Relaxed crystal structures

AcGaN (R-3m), relaxed in r2SCAN+rVV10:
{"group": "R-3m", "cell": {"a": 4.513, "c": 21.322}, "sites": [["Ga", "6c", 0, 0, 0.1815], ["Ac", "6c", 0, 0, 0.3978], ["N", "6c", 0, 0, 0.2786]]}

AcGaN (P4/nmm), relaxed in r2SCAN+rVV10:
{"group": "P4/nmm", "origin": 2, "cell": {"a": 3.944, "c": 7.673}, "sites": [["Ac", "2c", 0.25, 0.25, 0.6709], ["Ga", "2c", 0.25, 0.25, 0.0734], ["N", "2c", 0.25, 0.25, 0.3313]]}

SrGeN (P4/nmm), relaxed in r2SCAN+rVV10:
{"group": "P4/nmm", "origin": 2, "cell": {"a": 3.851, "c": 7.418}, "sites": [["Sr", "2c", 0.25, 0.25, 0.1639], ["Ge", "2c", 0.25, 0.25, 0.573], ["N", "2c", 0.25, 0.25, 0.8185]]}

SrGeN (R-3m), relaxed in r2SCAN+rVV10:
{"group": "R-3m", "cell": {"a": 4.451, "c": 21.653}, "sites": [["Ge", "6c", 0, 0, 0.1882], ["Sr", "6c", 0, 0, 0.3895], ["N", "6c", 0, 0, 0.2727]]}

TaWN (P4/nmm), relaxed in r2SCAN+rVV10:
{"group": "P4/nmm", "origin": 2, "cell": {"a": 3.075, "c": 7.831}, "sites": [["Ta", "2c", 0.25, 0.25, 0.1657], ["W", "2c", 0.25, 0.25, 0.5992], ["N", "2c", 0.25, 0.25, 0.8781]]}
